Relaxed structures from a DFT study of a free-standing 0.69 nm thick (100) film of NbAs (I41md); 4 atomic layers, with 2.4 H atoms/nm² adsorbed in an ordered layer on the top face

They can include metastable forms, forms that only their symmetry keeps from distorting, and reference structures, such as a clean host or a free molecule. Many lattices were held, and may come from another functional.

A film (8 As, 1 H and 8 Nb atoms), relaxed in PBEsol:
17
Lattice="3.4692 0 0 0 11.7848 0 0 0 20.2" pbc="T T F"
As 3.465 10.039 7.433
As 1.73 1.223 7.565
Nb 3.465 3.137 7.839
Nb 1.73 5.527 7.808
Nb 1.731 8.832 9.012
Nb 3.465 0.125 9.197
As 3.465 6.8 9.218
As 1.73 3.808 9.578
As 3.465 9.753 10.668
H 3.465 4.949 11.121
As 1.73 0.887 11.152
Nb 1.731 5.934 11.168
Nb 3.465 2.976 11.305
Nb 1.731 9.008 12.429
Nb 3.465 11.327 12.565
As 3.465 7.078 12.836
As 1.73 4.041 12.991

A film (8 As, 1 H and 8 Nb atoms), relaxed in PBEsol:
17
Lattice="3.4692 0 0 0 11.7848 0 0 0 20.2" pbc="T T F"
As 3.465 9.972 7.329
As 1.731 1.255 7.493
Nb 1.73 5.461 7.793
Nb 3.465 3.149 7.885
Nb 1.73 8.815 8.926
Nb 3.465 0.065 9.06
As 3.465 6.779 9.19
As 1.731 3.862 9.672
As 3.465 9.731 10.601
As 1.731 0.805 10.973
Nb 1.73 6.041 11.086
Nb 3.465 2.814 11.246
Nb 1.73 9.005 12.37
Nb 3.466 11.386 12.446
As 3.465 7.111 12.741
As 1.731 4.03 12.773
H 1.731 4.179 14.294

A film (8 As, 1 H and 8 Nb atoms), relaxed in PBEsol:
17
Lattice="3.4692 0 0 0 11.7848 0 0 0 20.2" pbc="T T F"
As 0.01 9.958 7.355
As 1.748 1.229 7.469
Nb 1.745 5.476 7.695
Nb 0.015 3.138 7.781
Nb 1.745 8.792 8.949
Nb 0.013 0.075 9.072
As 0.011 6.746 9.139
As 1.749 3.856 9.557
As 0.012 9.727 10.616
As 1.748 0.919 10.963
Nb 1.746 5.986 11.063
Nb 0.014 2.94 11.223
Nb 1.746 9.007 12.428
Nb 0.014 11.465 12.368
As 0.011 7.085 12.686
As 1.748 4.116 12.82
H 0.021 9.838 13.453

A film (8 As, 1 H and 8 Nb atoms), relaxed in PBEsol:
17
Lattice="3.4692 0 0 0 11.7848 0 0 0 20.2" pbc="T T F"
As 0.064 9.84 7.283
As 1.799 1.239 7.385
Nb 0.064 3.132 7.811
Nb 1.799 5.454 7.768
Nb 1.798 8.738 8.934
Nb 0.064 11.782 8.936
As 0.064 6.693 9.229
As 1.799 3.799 9.616
As 0.063 9.726 10.573
As 1.798 0.818 10.781
Nb 1.798 5.89 11.161
Nb 0.064 2.827 11.296
Nb 0.064 11.51 12.324
Nb 1.798 9.036 12.352
As 0.063 7.149 12.67
H 0.065 1.647 12.839
As 1.799 4.02 12.932

A film (8 As, 1 H and 8 Nb atoms), relaxed in PBEsol:
17
Lattice="3.4692 0 0 0 11.7848 0 0 0 20.2" pbc="T T F"
As 3.436 9.952 7.385
As 1.701 1.235 7.5
Nb 1.701 5.474 7.728
Nb 3.436 3.151 7.804
Nb 1.701 8.81 9.001
Nb 3.436 0.077 9.094
As 3.436 6.756 9.178
As 1.701 3.851 9.586
As 3.436 9.754 10.653
As 1.701 0.904 10.992
Nb 1.701 5.962 11.099
Nb 3.436 2.932 11.25
Nb 1.701 9.038 12.444
Nb 3.436 11.429 12.463
As 3.436 7.139 12.65
As 1.701 4.085 12.859
H 1.701 10.788 13.415

A film (8 As, 1 H and 8 Nb atoms), relaxed in r2SCAN:
17
Lattice="3.4692 0 0 0 11.7848 0 0 0 20.2" pbc="T T F"
As 3.436 9.926 7.349
As 1.701 1.229 7.436
Nb 1.701 5.469 7.69
Nb 3.436 3.163 7.757
Nb 3.436 0.061 9.048
Nb 1.701 8.815 8.99
As 3.436 6.758 9.166
As 1.701 3.862 9.565
As 3.436 9.762 10.661
As 1.701 0.899 10.993
Nb 1.701 5.949 11.135
Nb 3.436 2.946 11.256
Nb 1.701 9.064 12.49
Nb 3.436 11.416 12.489
As 3.436 7.144 12.698
As 1.701 4.067 12.887
H 1.701 10.805 13.493
